Relaxed structures from a DFT study of Cu on Ga's site in InGaAs2 (P-4m2); In and Ga in alternate (001) planes (the real alloy is mostly random)

They can include metastable forms, forms that only their symmetry keeps from distorting, and reference structures, such as a clean host or a free molecule. Many lattices were held, and may come from another functional. Learned potentials proposed many of the starting structures, and made any amorphous part.

A supercell with the defect (108 As, 1 Cu, 53 Ga and 54 In atoms, charge -2), relaxed in r2SCAN:
216
Lattice="12.459 -12.459 0 12.459 12.459 0 0 0 17.7673" pbc="T T T"
In 12.442 -12.388 0.045
In 12.44 -8.369 0.04
In 12.459 -4.176 0.015
In 16.612 -4.176 0.015
In 4.153 -4.123 0.017
In 8.306 -4.15 0.004
In 20.765 -4.15 0.004
In 12.458 -0.002 0.001
In 16.614 -0.002 0.002
In 4.171 0.071 0.045
In 4.174 4.09 0.04
In 12.457 4.163 0.002
In 16.614 4.163 0.002
In 12.459 8.336 0.017
As 8.309 -6.229 1.609
As 12.471 -6.245 1.612
As 16.599 -6.245 1.612
As 4.139 -2.053 1.615
As 8.302 -2.071 1.609
As 12.459 -2.078 1.606
As 16.611 -2.078 1.606
As 20.768 -2.071 1.609
As 8.329 2.08 1.606
As 12.469 2.08 1.605
As 16.604 2.08 1.605
As 20.744 2.08 1.606
As 8.303 6.23 1.609
As 12.46 6.239 1.607
As 16.611 6.239 1.607
As 12.473 10.405 1.615
As 12.516 -10.374 1.682
As 4.095 2.084 1.682
Ga 10.409 -10.385 2.898
Ga 6.203 2.073 2.897
Ga 14.535 -6.268 3.021
Ga 6.231 -6.23 2.962
Ga 10.397 -6.248 2.96
Ga 6.214 -2.064 2.961
Ga 10.381 -2.082 2.961
Ga 14.535 -2.074 2.966
Ga 18.689 -2.082 2.961
Ga 2.076 -2.046 3.028
Cu 2.075 2.07 2.957
Ga 10.393 2.074 2.956
Ga 14.536 2.073 2.963
Ga 18.68 2.074 2.956
Ga 6.214 6.211 2.96
Ga 10.381 6.229 2.962
Ga 14.535 6.22 2.968
Ga 10.397 10.396 2.961
As 14.536 -8.378 4.24
As 2.076 0.063 4.248
As 10.398 -8.322 4.31
As 6.227 -4.151 4.315
As 10.385 -4.16 4.313
As 18.686 -4.16 4.314
As 14.536 -4.141 4.314
As 6.214 0.012 4.31
As 10.38 -0.002 4.316
As 14.536 0.003 4.317
As 18.691 -0.002 4.316
As 22.858 0.013 4.31
As 6.214 4.137 4.309
As 14.536 4.143 4.318
As 10.38 4.151 4.317
As 18.691 4.151 4.317
As 10.385 8.308 4.315
As 14.536 8.286 4.317
In 8.33 -8.304 5.907
In 12.524 -8.29 5.877
In 16.547 -8.291 5.877
In 8.306 -4.152 5.918
In 12.464 -4.16 5.924
In 16.607 -4.16 5.924
In 4.148 -4.145 5.926
In 0.064 -0.016 5.881
In 4.089 -0.017 5.88
In 8.282 0.002 5.907
In 12.455 -0.001 5.921
In 16.616 -0.001 5.921
In 20.789 0.002 5.907
In 8.282 4.155 5.907
In 12.455 4.157 5.922
In 16.616 4.157 5.922
In 8.306 8.308 5.919
In 12.464 8.315 5.926
As 12.464 -10.381 7.497
As 8.307 -6.23 7.529
As 12.453 -6.236 7.531
As 16.618 -6.237 7.531
As 4.159 -2.07 7.536
As 8.305 -2.072 7.529
As 12.458 -2.077 7.531
As 16.613 -2.077 7.531
As 20.766 -2.071 7.529
As 4.148 2.077 7.496
As 8.3 2.079 7.524
As 12.457 2.078 7.53
As 16.614 2.078 7.53
As 20.771 2.079 7.524
As 8.305 6.229 7.529
As 12.458 6.231 7.533
As 16.613 6.231 7.533
As 12.453 10.389 7.535
Ga 10.405 -10.386 8.862
Ga 6.232 -6.233 8.882
Ga 10.387 -6.231 8.883
Ga 14.536 -6.232 8.875
Ga 18.684 -6.231 8.883
Ga 6.226 -2.083 8.885
Ga 10.38 -2.08 8.882
Ga 14.535 -2.082 8.883
Ga 18.691 -2.08 8.882
Ga 2.077 2.073 8.853
Ga 6.207 2.073 8.861
Ga 10.374 2.074 8.877
Ga 14.536 2.073 8.882
Ga 18.697 2.073 8.878
Ga 10.38 6.226 8.882
Ga 14.536 6.228 8.885
Ga 10.386 10.376 8.885
Ga 14.535 10.377 8.879
As 10.387 -8.312 10.233
As 14.536 -8.313 10.23
As 6.23 -4.158 10.242
As 10.383 -4.154 10.24
As 14.535 -4.156 10.239
As 18.688 -4.154 10.24
As 2.076 0.001 10.231
As 6.225 0.001 10.234
As 10.381 -0.001 10.236
As 14.535 -0.002 10.238
As 18.69 -0.001 10.236
As 22.847 0.001 10.234
As 6.225 4.147 10.233
As 10.381 4.15 10.237
As 18.69 4.15 10.237
As 14.536 4.15 10.239
As 10.382 8.301 10.242
As 14.535 8.303 10.242
In 12.464 -12.45 11.845
In 8.313 -8.305 11.841
In 12.464 -8.309 11.844
In 12.461 -4.158 11.848
In 16.61 -4.158 11.848
In 8.307 -4.149 11.844
In 20.764 -4.15 11.845
In 4.148 0.008 11.845
In 8.3 0.004 11.84
In 12.457 0 11.845
In 16.614 0 11.845
In 20.771 0.004 11.84
In 4.148 4.15 11.844
In 8.299 4.154 11.841
In 12.457 4.159 11.846
In 16.614 4.159 11.846
In 4.152 -4.141 11.851
In 12.46 8.318 11.85
As 8.302 -6.226 13.448
As 8.308 -2.074 13.449
As 20.762 -2.074 13.449
As 8.308 2.079 13.45
As 20.763 2.079 13.449
As 8.31 6.233 13.448
As 12.462 -10.38 13.46
As 12.462 -6.233 13.456
As 16.609 -6.233 13.456
As 4.15 -2.067 13.458
As 12.46 -2.077 13.452
As 16.61 -2.077 13.453
As 4.15 2.079 13.46
As 12.46 2.079 13.452
As 16.611 2.079 13.452
As 12.461 6.236 13.454
As 16.61 6.236 13.454
As 12.462 10.392 13.458
Ga 14.535 -6.255 14.827
Ga 6.229 -6.228 14.808
Ga 10.379 -6.235 14.804
Ga 2.076 -2.054 14.83
Ga 6.233 -2.073 14.806
Ga 10.383 -2.082 14.806
Ga 14.535 -2.088 14.811
Ga 18.688 -2.082 14.807
Ga 22.838 -2.073 14.806
Ga 2.077 2.075 14.836
Ga 6.233 2.074 14.811
Ga 10.382 2.074 14.805
Ga 14.536 2.074 14.808
Ga 18.689 2.074 14.805
Ga 22.838 2.074 14.811
Ga 6.233 6.224 14.804
Ga 10.383 6.231 14.808
Ga 14.535 6.238 14.813
As 10.386 -8.301 16.155
As 14.536 -8.313 16.195
As 6.227 -4.152 16.162
As 10.385 -4.156 16.161
As 14.535 -4.162 16.166
As 18.686 -4.156 16.161
As 2.077 0.007 16.197
As 6.224 -0.006 16.157
As 10.383 -0.003 16.158
As 14.536 -0.004 16.16
As 18.688 -0.003 16.158
As 22.848 -0.006 16.157
As 6.227 4.158 16.154
As 10.384 4.153 16.158
As 14.536 4.154 16.161
As 18.688 4.153 16.158
As 10.385 8.307 16.162
As 14.535 8.314 16.169
In 8.312 -8.307 17.764
In 8.301 0.007 17.764
In 20.771 0.007 17.764
In 8.301 4.152 17.764
